Relaxed structures from a DFT study of B on C's site at the extrinsic stacking fault on (111) in SiC (F-43m)

They can include metastable forms and reference structures, such as a clean host or a free molecule. Learned potentials proposed many of the starting structures, and made any amorphous part.

A guest at one site (BC119Si120, charge -1), relaxed in r2SCAN:
240
Lattice="9.2414 -5.3355 0 0 10.671 0 0 0 25.1666" pbc="T T T"
C 4.621 -2.667 1.879
C 7.702 -2.668 1.879
C 0 0 1.879
C 3.081 0 1.879
C 6.161 0 1.879
C 1.541 2.668 1.879
C 4.621 2.668 1.879
C 7.702 2.668 1.879
C 0 5.336 1.879
C 3.081 5.336 1.879
C 6.162 5.336 1.879
C 1.541 8.004 1.879
Si 6.161 -3.557 2.507
Si 1.541 -0.889 2.507
Si 4.621 -0.889 2.507
Si 7.702 -0.889 2.507
Si 0 1.779 2.507
Si 3.081 1.779 2.507
Si 6.162 1.779 2.507
Si 1.541 4.446 2.507
Si 4.621 4.447 2.507
Si 7.702 4.447 2.507
Si 0 7.114 2.507
Si 3.081 7.114 2.507
C 6.161 -3.557 4.392
C 1.541 -0.889 4.392
C 4.621 -0.889 4.392
C 7.701 -0.889 4.392
C 0 1.779 4.392
C 3.081 1.779 4.392
C 6.162 1.779 4.392
C 1.541 4.446 4.392
C 4.621 4.447 4.392
C 7.701 4.446 4.392
C 0 7.114 4.392
C 3.08 7.114 4.392
Si 7.701 -4.446 5.022
Si 3.081 -1.778 5.023
Si 6.161 -1.778 5.022
Si 1.541 0.89 5.022
Si 4.622 0.89 5.022
Si 7.702 0.889 5.022
Si 0 3.557 5.023
Si 3.081 3.557 5.022
Si 6.161 3.557 5.023
Si 1.54 6.224 5.022
Si 4.62 6.225 5.022
Si 0 8.893 5.022
C 7.701 -4.446 6.905
C 3.081 -1.778 6.906
C 6.16 -1.778 6.905
C 1.541 0.89 6.905
C 4.622 0.89 6.905
C 7.702 0.888 6.905
C 0 3.557 6.906
C 3.082 3.558 6.905
C 6.161 3.557 6.906
C 1.54 6.223 6.905
C 4.62 6.226 6.905
C 0 8.892 6.905
Si 4.62 -2.667 7.539
Si 7.7 -2.667 7.536
Si 0 0 7.538
Si 3.082 0.002 7.536
Si 6.161 0 7.538
Si 1.542 2.668 7.536
Si 4.622 2.668 7.539
Si 7.702 2.666 7.536
Si 0 5.335 7.539
Si 3.081 5.336 7.538
Si 6.16 5.337 7.536
Si 1.54 8.002 7.536
C 4.621 -2.667 9.42
C 7.698 -2.666 9.414
C 0 0 9.416
C 3.084 0.002 9.414
C 6.161 0 9.42
C 1.544 2.67 9.414
C 4.621 2.668 9.42
C 7.702 2.664 9.414
C 0 5.335 9.421
C 3.081 5.336 9.42
C 6.158 5.338 9.414
C 1.541 8 9.414
Si 6.162 -3.557 10.059
Si 1.546 -0.892 10.051
Si 4.621 -0.889 10.059
Si 7.701 -0.889 10.059
Si 0 1.785 10.051
Si 3.08 1.778 10.059
Si 6.162 1.779 10.059
Si 1.541 4.446 10.059
Si 4.621 4.447 10.059
Si 7.696 4.443 10.051
Si 0 7.115 10.059
Si 3.081 7.114 10.059
C 6.162 -3.558 11.948
C 1.554 -0.897 11.922
C 4.623 -0.889 11.946
C 7.701 -0.887 11.946
C 0.001 1.794 11.922
C 3.08 1.778 11.948
C 6.16 1.777 11.946
C 1.541 4.448 11.946
C 4.619 4.446 11.946
C 7.688 4.439 11.922
C 0.001 7.115 11.948
C 3.082 7.113 11.946
Si 4.622 -2.668 12.578
Si 7.706 -2.669 12.58
Si 0 0 12.559
Si 3.077 -0.003 12.58
Si 6.161 0 12.578
Si 1.536 2.666 12.58
Si 4.62 2.667 12.578
Si 7.701 2.673 12.58
Si 0.001 5.337 12.578
Si 3.081 5.336 12.578
Si 6.165 5.332 12.58
Si 1.542 8.008 12.58
C 4.619 -2.666 14.464
C 7.685 -2.643 14.464
B 0.001 0 14.467
C 3.111 0.003 14.464
C 6.162 0 14.462
C 7.689 2.64 14.464
C 1.558 2.693 14.464
C 4.624 2.669 14.464
C 0.001 5.333 14.464
C 3.081 5.336 14.462
C 6.131 5.338 14.464
C 1.554 7.976 14.464
Si 7.683 -4.435 15.099
Si 3.076 -1.775 15.091
Si 6.157 -1.771 15.09
Si 1.56 0.9 15.099
Si 4.63 0.89 15.09
Si 7.698 0.881 15.09
Si 0.001 3.551 15.09
Si 3.086 3.565 15.09
Si 6.167 3.56 15.09
Si 1.545 6.217 15.09
Si 4.613 6.225 15.09
Si 0.001 8.871 15.099
C 7.684 -4.436 17.012
C 3.078 -1.776 16.991
C 6.158 -1.775 16.99
C 1.559 0.9 17.012
C 4.626 0.891 16.99
C 7.701 0.885 16.99
C 0.001 3.553 16.991
C 3.085 3.56 16.99
C 6.165 3.559 16.991
C 1.542 6.22 16.99
C 4.617 6.227 16.99
C 0.001 8.872 17.012
Si 4.618 -2.666 17.609
Si 7.697 -2.668 17.614
Si 0.001 0 17.589
Si 3.083 0.005 17.615
Si 6.162 0 17.611
Si 1.546 2.667 17.615
Si 4.625 2.67 17.609
Si 7.705 2.664 17.615
Si 0.001 5.332 17.609
Si 3.081 5.336 17.611
Si 6.16 5.34 17.615
Si 1.538 8 17.615
C 4.622 -2.668 19.504
C 7.702 -2.663 19.508
C 0.001 0 19.498
C 3.085 -0.002 19.508
C 6.162 0 19.505
C 1.541 2.672 19.508
C 4.621 2.668 19.504
C 7.698 2.666 19.508
C 0.001 5.336 19.504
C 3.081 5.336 19.505
C 6.158 5.334 19.508
C 1.544 8.001 19.508
Si 6.162 -3.557 20.126
Si 1.54 -0.888 20.123
Si 4.622 -0.89 20.128
Si 7.702 -0.888 20.128
Si 0.001 1.777 20.123
Si 3.081 1.779 20.126
Si 6.161 1.779 20.128
Si 1.541 4.448 20.128
Si 4.621 4.446 20.128
Si 7.703 4.447 20.123
Si 0.001 7.115 20.126
Si 3.082 7.114 20.128
C 6.162 -3.557 22.019
C 1.541 -0.889 22.018
C 4.622 -0.89 22.02
C 7.702 -0.888 22.02
C 0.001 1.779 22.018
C 3.081 1.779 22.019
C 6.161 1.778 22.02
C 1.541 4.448 22.02
C 4.62 4.446 22.02
C 7.702 4.447 22.018
C 0.001 7.114 22.019
C 3.082 7.114 22.02
Si 7.702 -4.446 22.641
Si 3.081 -1.778 22.642
Si 6.162 -1.778 22.643
Si 1.54 0.889 22.641
Si 4.621 0.889 22.643
Si 7.702 0.89 22.643
Si 0.001 3.557 22.642
Si 3.081 3.557 22.643
Si 6.162 3.557 22.642
Si 1.541 6.226 22.643
Si 4.622 6.225 22.643
Si 0.001 8.893 22.641
C 7.702 -4.446 24.532
C 3.081 -1.778 24.532
C 6.162 -1.778 24.533
C 1.541 0.889 24.532
C 4.621 0.889 24.533
C 7.702 0.89 24.533
C 0.001 3.557 24.532
C 3.081 3.557 24.533
C 6.162 3.557 24.532
C 1.541 6.225 24.533
C 4.622 6.225 24.533
C 0.001 8.893 24.532
Si 4.621 -2.667 25.158
Si 7.702 -2.668 25.158
Si 0.001 0 25.158
Si 3.081 0 25.158
Si 6.162 0 25.158
Si 1.541 2.668 25.158
Si 4.621 2.668 25.158
Si 7.702 2.668 25.158
Si 0.001 5.336 25.158
Si 3.081 5.336 25.158
Si 6.162 5.336 25.158
Si 1.541 8.004 25.158

A guest at one site (BC119Si120, charge -1), relaxed in r2SCAN:
240
Lattice="9.2414 -5.3355 0 0 10.671 0 0 0 25.1666" pbc="T T T"
C 4.621 -2.669 1.877
C 7.701 -2.668 1.877
C 0.001 0 1.876
C 3.081 -0.001 1.877
C 6.161 0 1.876
C 1.541 2.667 1.877
C 4.621 2.667 1.877
C 7.702 2.668 1.877
C 0 5.335 1.878
C 3.081 5.334 1.876
C 6.162 5.335 1.877
C 1.541 8.002 1.878
Si 6.162 -3.557 2.509
Si 1.541 -0.89 2.507
Si 4.621 -0.89 2.507
Si 7.7 -0.889 2.507
Si 0 1.778 2.507
Si 3.081 1.778 2.507
Si 6.162 1.778 2.507
Si 1.541 4.446 2.507
Si 4.622 4.446 2.507
Si 7.703 4.447 2.507
Si 0.001 7.114 2.509
Si 3.081 7.112 2.507
C 6.161 -3.557 4.393
C 1.541 -0.89 4.389
C 4.621 -0.89 4.389
C 7.699 -0.888 4.389
C 0 1.779 4.389
C 3.081 1.778 4.389
C 6.162 1.779 4.389
C 1.54 4.446 4.389
C 4.622 4.446 4.389
C 7.704 4.447 4.389
C 0.001 7.114 4.393
C 3.081 7.111 4.389
Si 7.703 -4.446 5.024
Si 6.16 -1.778 5.024
Si 9.239 -1.777 5.02
Si 1.54 0.889 5.022
Si 4.622 0.889 5.022
Si 7.7 0.89 5.024
Si 3.081 3.557 5.022
Si 6.165 3.558 5.02
Si 1.541 6.223 5.024
Si 4.621 6.223 5.024
Si 0.002 8.893 5.024
Si 3.081 8.888 5.02
C 7.703 -4.445 6.907
C 6.159 -1.778 6.907
C 9.236 -1.775 6.896
C 1.54 0.889 6.9
C 4.621 0.889 6.9
C 7.7 0.89 6.907
C 3.081 3.557 6.9
C 6.167 3.56 6.896
C 1.54 6.222 6.907
C 4.621 6.222 6.907
C 0.002 8.893 6.907
C 3.081 8.885 6.896
Si 7.701 -2.666 7.539
Si 0.004 0.001 7.541
Si 3.081 -0.008 7.53
Si 6.158 0.002 7.541
Si 9.239 -0.001 7.539
Si 1.534 2.671 7.53
Si 4.627 2.671 7.53
Si 7.702 2.67 7.539
Si 3.081 5.331 7.541
Si 6.164 5.335 7.539
Si 1.542 8.001 7.539
Si 4.62 8.001 7.539
C 7.699 -2.666 9.421
C 0.004 0.002 9.424
C 3.081 -0.016 9.392
C 6.158 0.002 9.424
C 9.238 0.001 9.421
C 1.527 2.675 9.392
C 4.635 2.675 9.392
C 7.704 2.67 9.421
C 3.081 5.331 9.424
C 6.165 5.336 9.421
C 1.541 7.999 9.421
C 4.62 7.999 9.421
Si 3.081 1.778 10.034
Si 6.161 -3.557 10.059
Si 1.548 -0.89 10.06
Si 4.613 -0.89 10.06
Si 7.698 -0.887 10.059
Si 0.004 1.785 10.06
Si 6.157 1.785 10.06
Si 1.537 4.439 10.06
Si 4.625 4.439 10.06
Si 7.705 4.448 10.059
Si 0 7.114 10.059
Si 3.081 7.109 10.059
C 6.161 -3.557 11.951
C 9.212 -3.551 11.951
C 4.63 -0.918 11.951
C 7.697 -0.887 11.951
B 3.081 1.778 11.953
C 6.191 1.785 11.951
C 7.706 4.449 11.951
C 1.52 4.468 11.951
C 4.641 4.468 11.951
C 0 7.114 11.951
C 3.081 7.108 11.951
C 1.531 9.753 11.951
Si 7.693 -2.665 12.572
Si 0.009 0.004 12.567
Si 3.081 -0.019 12.585
Si 6.153 0.005 12.567
Si 9.235 0.006 12.572
Si 1.524 2.677 12.585
Si 4.637 2.677 12.585
Si 7.71 2.67 12.572
Si 3.081 5.325 12.567
Si 6.168 5.341 12.572
Si 1.539 7.994 12.572
Si 4.623 7.994 12.572
C 7.697 -2.665 14.466
C 0.003 0.001 14.463
C 3.081 -0.021 14.491
C 6.158 0.001 14.463
C 9.237 0.001 14.466
C 1.522 2.678 14.491
C 4.639 2.678 14.491
C 7.706 2.671 14.466
C 3.081 5.332 14.463
C 6.166 5.337 14.466
C 1.542 7.998 14.466
C 4.62 7.998 14.466
Si 7.704 -4.444 15.091
Si 6.157 -1.778 15.091
Si 9.236 -1.776 15.102
Si 1.545 0.892 15.091
Si 4.616 0.892 15.091
Si 7.699 0.892 15.091
Si 3.081 3.551 15.091
Si 6.166 3.56 15.102
Si 1.54 6.22 15.091
Si 4.622 6.22 15.091
Si 0.004 8.893 15.091
Si 3.081 8.886 15.102
C 7.703 -4.444 16.991
C 6.159 -1.779 16.991
C 9.235 -1.775 17
C 1.54 0.889 16.993
C 4.621 0.889 16.993
C 7.7 0.891 16.991
C 3.081 3.557 16.994
C 6.168 3.561 17
C 1.54 6.222 16.991
C 4.622 6.222 16.991
C 0.003 8.893 16.991
C 3.081 8.884 17
Si 7.699 -2.666 17.614
Si 0.002 0.001 17.611
Si 3.081 -0.002 17.61
Si 6.16 0.001 17.611
Si 9.239 0.001 17.614
Si 1.539 2.668 17.61
Si 4.623 2.668 17.61
Si 7.704 2.669 17.614
Si 3.081 5.333 17.611
Si 6.164 5.336 17.614
Si 1.541 8 17.614
Si 4.621 8 17.614
C 4.622 -2.669 19.505
C 7.7 -2.668 19.505
C 0 0 19.504
C 3.081 -0.001 19.503
C 6.162 0 19.504
C 1.54 2.668 19.503
C 4.622 2.668 19.503
C 7.703 2.667 19.505
C 0 5.337 19.505
C 3.081 5.335 19.504
C 6.162 5.337 19.505
C 1.54 8.002 19.505
Si 6.162 -3.557 20.13
Si 1.541 -0.89 20.127
Si 4.621 -0.89 20.127
Si 7.701 -0.889 20.128
Si 0 1.778 20.127
Si 3.081 1.778 20.126
Si 6.162 1.778 20.127
Si 1.541 4.446 20.127
Si 4.621 4.446 20.127
Si 7.702 4.446 20.128
Si 0.001 7.114 20.13
Si 3.081 7.113 20.128
C 6.162 -3.557 22.019
C 1.541 -0.89 22.018
C 4.621 -0.89 22.018
C 7.702 -0.889 22.018
C 0.001 1.778 22.018
C 3.081 1.778 22.017
C 6.162 1.778 22.018
C 1.541 4.446 22.018
C 4.621 4.446 22.017
C 7.702 4.446 22.018
C 0.001 7.114 22.019
C 3.081 7.114 22.018
Si 7.702 -4.447 22.644
Si 3.081 -1.779 22.643
Si 6.161 -1.779 22.644
Si 1.541 0.889 22.642
Si 4.621 0.889 22.642
Si 7.702 0.889 22.644
Si 0.001 3.557 22.643
Si 3.081 3.556 22.642
Si 6.162 3.557 22.643
Si 1.541 6.224 22.644
Si 4.621 6.224 22.644
Si 0.001 8.892 22.644
C 7.702 -4.447 24.531
C 3.081 -1.779 24.531
C 6.161 -1.779 24.531
C 1.541 0.889 24.53
C 4.621 0.889 24.53
C 7.702 0.889 24.531
C 0 3.557 24.531
C 3.081 3.556 24.53
C 6.162 3.557 24.531
C 1.541 6.224 24.531
C 4.621 6.224 24.531
C 0.001 8.892 24.531
Si 4.621 -2.668 25.159
Si 7.702 -2.668 25.159
Si 0.001 0 25.158
Si 3.081 0 25.158
Si 6.161 0 25.158
Si 1.541 2.667 25.158
Si 4.621 2.667 25.158
Si 7.702 2.668 25.159
Si 0 5.335 25.159
Si 3.081 5.335 25.158
Si 6.162 5.335 25.159
Si 1.541 8.003 25.159

A guest at one site (BC119Si120, charge -1), relaxed in r2SCAN:
240
Lattice="9.2414 -5.3355 0 0 10.671 0 0 0 25.1666" pbc="T T T"
C 4.621 -2.668 1.881
C 7.702 -2.668 1.883
C 0 0 1.882
C 3.081 0 1.882
C 6.161 0 1.881
C 1.54 2.668 1.882
C 4.62 2.667 1.883
C 7.701 2.667 1.881
C 0 5.336 1.881
C 3.081 5.336 1.881
C 6.161 5.335 1.881
C 1.54 8.004 1.883
Si 6.161 -3.557 2.507
Si 1.54 -0.889 2.508
Si 4.621 -0.89 2.507
Si 7.702 -0.89 2.507
Si 0 1.778 2.508
Si 3.08 1.778 2.508
Si 6.161 1.778 2.507
Si 1.54 4.446 2.507
Si 4.621 4.446 2.507
Si 7.701 4.446 2.507
Si 0 7.114 2.507
Si 3.081 7.114 2.507
C 6.161 -3.557 4.394
C 1.54 -0.889 4.395
C 4.621 -0.889 4.394
C 7.701 -0.889 4.394
C 0 1.778 4.395
C 3.08 1.778 4.395
C 6.161 1.778 4.394
C 1.54 4.446 4.394
C 4.621 4.446 4.394
C 7.701 4.446 4.394
C 0 7.114 4.394
C 3.081 7.114 4.394
Si 7.701 -4.446 5.022
Si 3.081 -1.779 5.022
Si 6.161 -1.779 5.022
Si 1.54 0.889 5.023
Si 4.621 0.889 5.022
Si 7.701 0.889 5.022
Si 0 3.557 5.022
Si 3.081 3.557 5.022
Si 6.161 3.557 5.022
Si 1.54 6.225 5.022
Si 4.621 6.225 5.022
Si 0 8.892 5.022
C 7.701 -4.446 6.907
C 3.081 -1.779 6.907
C 6.161 -1.779 6.907
C 1.54 0.889 6.908
C 4.621 0.889 6.907
C 7.701 0.889 6.906
C 0 3.557 6.907
C 3.081 3.557 6.907
C 6.161 3.557 6.907
C 1.54 6.225 6.907
C 4.621 6.225 6.906
C 0 8.892 6.907
Si 4.621 -2.669 7.537
Si 7.701 -2.668 7.537
Si 0 0 7.537
Si 3.081 0 7.537
Si 6.162 0 7.537
Si 1.54 2.668 7.537
Si 4.621 2.668 7.537
Si 7.701 2.667 7.537
Si -0.001 5.336 7.537
Si 3.081 5.336 7.537
Si 6.16 5.336 7.537
Si 1.54 8.003 7.537
C 7.701 -2.668 9.419
C 3.081 -0.001 9.419
C 6.162 0 9.418
C 9.24 0.001 9.418
C 1.54 2.669 9.419
C 4.621 2.668 9.419
C 7.701 2.666 9.418
C 3.081 5.337 9.418
C 6.159 5.336 9.418
C 9.24 5.335 9.419
C 1.54 8.003 9.419
C 4.621 8.002 9.418
Si 6.161 -3.558 10.058
Si 1.54 -0.89 10.056
Si 4.623 -0.891 10.054
Si 7.702 -0.889 10.058
Si -0.001 1.779 10.056
Si 3.081 1.779 10.056
Si 6.16 1.778 10.058
Si 1.54 4.449 10.054
Si 4.62 4.446 10.058
Si 7.698 4.445 10.054
Si 0 7.115 10.058
Si 3.081 7.115 10.058
C 6.162 -3.559 11.946
C 1.54 -0.89 11.94
C 4.627 -0.893 11.936
C 7.703 -0.89 11.946
C -0.001 1.779 11.94
C 3.081 1.779 11.94
C 6.159 1.777 11.946
C 4.619 4.446 11.946
C 7.695 4.443 11.936
C 1.54 4.453 11.936
C -0.001 7.116 11.946
C 3.081 7.116 11.946
Si 4.623 -2.667 12.577
Si 7.704 -2.67 12.579
Si 3.086 -0.004 12.568
Si 6.162 -0.002 12.577
Si 1.54 2.675 12.568
Si 4.617 2.666 12.579
Si 7.699 2.668 12.577
Si 0.001 5.337 12.577
Si 3.079 5.337 12.577
Si 6.16 5.333 12.577
Si 9.235 5.332 12.568
Si 1.54 8.007 12.579
C 3.094 -0.008 14.43
C 1.54 2.683 14.43
C 9.228 5.328 14.43
C 4.624 -2.669 14.458
C 7.705 -2.67 14.461
C 6.163 -0.002 14.458
C 4.617 2.666 14.461
C 7.698 2.667 14.458
C 0.001 5.339 14.458
C 3.08 5.339 14.458
C 6.158 5.333 14.458
C 1.54 8.007 14.461
Si 3.084 -1.772 15.098
Si 6.165 -1.781 15.096
Si 1.54 0.889 15.073
Si 4.616 0.882 15.098
Si 7.701 0.889 15.097
Si 0.008 3.557 15.098
Si 3.073 3.557 15.098
Si 6.157 3.555 15.096
Si 9.238 3.564 15.098
Si 1.54 6.229 15.096
Si 4.621 6.225 15.096
Si 7.705 6.218 15.098
C 6.165 -1.781 16.988
C 9.232 -1.75 16.988
B 1.54 0.889 16.992
C 4.65 0.883 16.988
C 7.701 0.889 16.988
C 9.221 3.535 16.988
C 3.09 3.586 16.988
C 6.156 3.554 16.988
C 1.54 6.23 16.988
C 4.621 6.225 16.988
C 7.672 6.218 16.988
C 3.101 8.87 16.988
Si 7.71 -2.673 17.605
Si 3.097 -0.01 17.624
Si 6.169 -0.003 17.609
Si 9.239 0.009 17.609
Si 1.54 2.687 17.624
Si 4.612 2.663 17.605
Si 7.694 2.662 17.609
Si 3.082 5.344 17.609
Si 6.152 5.333 17.609
Si 9.225 5.326 17.624
Si 1.54 8.013 17.605
Si 4.627 7.997 17.609
C 4.626 -2.67 19.504
C 7.704 -2.67 19.5
C 3.099 -0.011 19.53
C 6.165 -0.004 19.504
C 1.54 2.689 19.53
C 4.617 2.666 19.5
C 7.696 2.666 19.504
C 0.001 5.341 19.504
C 3.079 5.341 19.504
C 6.157 5.332 19.504
C 9.223 5.325 19.53
C 1.54 8.007 19.5
Si 6.164 -3.56 20.124
Si 1.54 -0.884 20.125
Si 4.626 -0.892 20.136
Si 7.705 -0.891 20.124
Si 0.005 1.776 20.125
Si 3.075 1.775 20.125
Si 6.158 1.776 20.124
Si 4.617 4.444 20.124
Si 7.696 4.443 20.136
Si 1.54 4.452 20.136
Si -0.001 7.118 20.124
Si 3.081 7.118 20.124
C 6.163 -3.559 22.019
C 1.54 -0.89 22.023
C 4.628 -0.894 22.029
C 7.703 -0.89 22.019
C 0 1.779 22.023
C 3.081 1.779 22.023
C 6.159 1.777 22.019
C 4.619 4.445 22.019
C 7.694 4.442 22.029
C 1.54 4.454 22.029
C 0 7.116 22.019
C 3.081 7.116 22.019
Si 3.082 -1.777 22.643
Si 6.165 -1.781 22.645
Si 1.54 0.889 22.642
Si 4.62 0.887 22.643
Si 7.701 0.889 22.64
Si 0.002 3.557 22.643
Si 3.079 3.557 22.643
Si 6.157 3.555 22.645
Si 9.24 3.558 22.643
Si 1.54 6.229 22.645
Si 4.621 6.225 22.639
Si 7.702 6.223 22.643
C 7.701 -4.447 24.536
C 3.081 -1.779 24.536
C 6.164 -1.78 24.537
C 1.54 0.889 24.536
C 4.621 0.889 24.536
C 7.701 0.889 24.533
C 0 3.557 24.536
C 3.08 3.557 24.536
C 6.158 3.555 24.537
C 1.54 6.228 24.537
C 4.621 6.225 24.533
C 0 8.892 24.536
Si 4.622 -2.668 25.158
Si 7.703 -2.669 25.16
Si 0 0 25.158
Si 3.081 0 25.158
Si 6.162 -0.001 25.158
Si 1.54 2.667 25.158
Si 4.619 2.667 25.16
Si 7.701 2.667 25.158
Si 0 5.336 25.158
Si 3.08 5.336 25.158
Si 6.161 5.335 25.158
Si 1.54 8.005 25.16

A guest at one site (BC119Si120, charge -1), relaxed in r2SCAN:
240
Lattice="9.2414 -5.3355 0 0 10.671 0 0 0 25.1666" pbc="T T T"
C 4.618 -2.667 1.874
C 7.7 -2.669 1.875
C 0 -0.001 1.875
C 3.081 0 1.875
C 6.161 -0.001 1.878
C 1.541 2.667 1.875
C 4.623 2.668 1.874
C 7.702 2.666 1.875
C 0 5.332 1.874
C 3.08 5.335 1.878
C 6.161 5.335 1.875
C 1.54 8.002 1.875
Si 6.158 -3.556 2.505
Si 1.54 -0.89 2.508
Si 4.62 -0.889 2.51
Si 7.701 -0.891 2.51
Si 0 1.778 2.508
Si 3.083 1.779 2.505
Si 6.162 1.778 2.51
Si 1.54 4.444 2.51
Si 4.622 4.446 2.51
Si 7.701 4.445 2.508
Si 0 7.11 2.505
Si 3.079 7.114 2.51
C 6.155 -3.554 4.382
C 1.541 -0.89 4.387
C 4.619 -0.889 4.392
C 7.701 -0.892 4.392
C 0 1.778 4.387
C 3.086 1.781 4.382
C 6.163 1.778 4.392
C 1.541 4.444 4.392
C 4.622 4.447 4.392
C 7.701 4.445 4.387
C 0 7.107 4.382
C 3.079 7.114 4.392
Si 7.695 -4.443 5.018
Si 3.078 -1.778 5.027
Si 6.159 -1.78 5.025
Si 1.547 0.892 5.018
Si 4.621 0.89 5.025
Si 7.703 0.887 5.025
Si 0 3.553 5.027
Si 3.082 3.556 5.025
Si 6.163 3.558 5.027
Si 1.539 6.223 5.025
Si 4.62 6.226 5.025
Si 0 8.884 5.018
C 7.687 -4.439 6.881
C 3.079 -1.778 6.91
C 6.159 -1.778 6.907
C 1.554 0.897 6.882
C 4.623 0.89 6.907
C 7.702 0.886 6.907
C 0 3.554 6.91
C 3.083 3.557 6.907
C 6.163 3.557 6.91
C 1.54 6.221 6.907
C 4.619 6.226 6.907
C 0 8.876 6.882
Si 4.619 -2.668 7.541
Si 7.7 -2.674 7.542
Si 0 -0.001 7.518
Si 3.077 0.003 7.542
Si 6.161 -0.001 7.539
Si 1.542 2.662 7.542
Si 4.622 2.668 7.541
Si 7.706 2.668 7.542
Si 0 5.333 7.541
Si 3.081 5.335 7.539
Si 6.165 5.339 7.542
Si 1.535 8.004 7.542
C 4.623 -2.67 9.427
C 7.688 -2.641 9.427
B 0 -0.001 9.427
C 3.111 -0.003 9.427
C 6.161 -0.001 9.425
C 7.684 2.642 9.427
C 1.554 2.695 9.427
C 4.619 2.666 9.427
C 0 5.337 9.427
C 3.081 5.335 9.425
C 6.131 5.333 9.427
C 1.558 7.977 9.427
Si 6.166 -3.561 10.053
Si 1.559 -0.901 10.061
Si 4.63 -0.89 10.053
Si 7.697 -0.882 10.053
Si 0 1.799 10.061
Si 3.075 1.775 10.053
Si 6.156 1.77 10.053
Si 4.612 4.445 10.053
Si 7.683 4.435 10.061
Si 1.545 4.453 10.053
Si 0 7.119 10.053
Si 3.085 7.106 10.053
C 6.165 -3.56 11.954
C 1.559 -0.9 11.974
C 4.626 -0.892 11.953
C 7.701 -0.885 11.953
C 0 1.798 11.974
C 3.077 1.776 11.954
C 6.157 1.775 11.953
C 4.616 4.444 11.953
C 7.683 4.435 11.974
C 1.541 4.45 11.953
C 0 7.117 11.954
C 3.085 7.11 11.953
Si 4.624 -2.67 12.571
Si 7.704 -2.665 12.577
Si 0 -0.001 12.551
Si 3.083 -0.005 12.577
Si 6.161 -0.001 12.574
Si 1.537 2.671 12.577
Si 4.618 2.665 12.571
Si 7.697 2.668 12.577
Si 0 5.339 12.571
Si 3.081 5.335 12.574
Si 6.159 5.33 12.577
Si 1.545 8.003 12.577
C 4.621 -2.668 14.466
C 7.698 -2.666 14.47
C 0 -0.001 14.46
C 3.085 0.001 14.47
C 6.161 -0.001 14.467
C 1.544 2.67 14.47
C 4.621 2.667 14.466
C 7.701 2.663 14.47
C 0 5.334 14.466
C 3.081 5.335 14.467
C 6.157 5.336 14.47
C 1.541 7.998 14.47
Si 7.703 -4.448 15.09
Si 3.08 -1.779 15.093
Si 6.16 -1.779 15.095
Si 1.539 0.888 15.09
Si 4.622 0.889 15.095
Si 7.702 0.887 15.095
Si 0 3.556 15.093
Si 3.082 3.556 15.095
Si 6.162 3.556 15.093
Si 1.54 6.223 15.095
Si 4.62 6.225 15.095
Si 0 8.893 15.09
C 7.701 -4.447 16.989
C 3.081 -1.779 16.991
C 6.16 -1.779 16.992
C 1.54 0.888 16.989
C 4.622 0.889 16.992
C 7.702 0.887 16.992
C 0 3.556 16.991
C 3.082 3.557 16.992
C 6.161 3.556 16.991
C 1.54 6.223 16.992
C 4.62 6.225 16.992
C 0 8.892 16.989
Si 4.62 -2.668 17.613
Si 7.701 -2.669 17.611
Si 0 -0.001 17.61
Si 3.081 0 17.611
Si 6.161 -0.001 17.613
Si 1.541 2.667 17.611
Si 4.622 2.667 17.613
Si 7.702 2.667 17.611
Si 0 5.334 17.613
Si 3.081 5.335 17.613
Si 6.161 5.335 17.611
Si 1.54 8.002 17.611
C 4.621 -2.668 19.503
C 7.701 -2.669 19.502
C 0 -0.001 19.501
C 3.081 -0.001 19.502
C 6.161 -0.001 19.503
C 1.541 2.667 19.502
C 4.621 2.667 19.503
C 7.702 2.667 19.502
C 0 5.334 19.503
C 3.081 5.335 19.503
C 6.161 5.335 19.502
C 1.54 8.002 19.502
Si 6.161 -3.558 20.128
Si 1.54 -0.89 20.127
Si 4.621 -0.89 20.128
Si 7.701 -0.89 20.128
Si 0 1.777 20.127
Si 3.081 1.778 20.128
Si 6.161 1.778 20.128
Si 1.541 4.445 20.128
Si 4.621 4.446 20.128
Si 7.702 4.446 20.127
Si 0 7.113 20.128
Si 3.08 7.113 20.128
C 6.161 -3.558 22.016
C 1.54 -0.89 22.015
C 4.621 -0.89 22.016
C 7.701 -0.89 22.016
C 0 1.777 22.015
C 3.081 1.778 22.016
C 6.161 1.778 22.016
C 1.54 4.445 22.016
C 4.621 4.446 22.016
C 7.701 4.446 22.015
C 0 7.113 22.016
C 3.08 7.113 22.016
Si 7.701 -4.447 22.643
Si 3.08 -1.779 22.643
Si 6.161 -1.779 22.644
Si 1.54 0.888 22.643
Si 4.621 0.889 22.644
Si 7.701 0.888 22.644
Si 0 3.556 22.643
Si 3.081 3.556 22.644
Si 6.161 3.556 22.643
Si 1.54 6.224 22.644
Si 4.621 6.224 22.644
Si 0 8.892 22.643
C 7.701 -4.447 24.529
C 3.08 -1.779 24.528
C 6.161 -1.779 24.529
C 1.54 0.888 24.529
C 4.621 0.889 24.529
C 7.701 0.888 24.529
C 0 3.555 24.528
C 3.081 3.556 24.529
C 6.162 3.557 24.528
C 1.54 6.224 24.529
C 4.62 6.224 24.529
C 0 8.892 24.529
Si 4.619 -2.668 25.159
Si 7.701 -2.669 25.159
Si 0 -0.001 25.159
Si 3.081 -0.001 25.159
Si 6.161 -0.001 25.16
Si 1.54 2.667 25.159
Si 4.622 2.668 25.159
Si 7.701 2.667 25.159
Si 0 5.333 25.159
Si 3.081 5.335 25.16
Si 6.161 5.335 25.159
Si 1.54 8.002 25.159
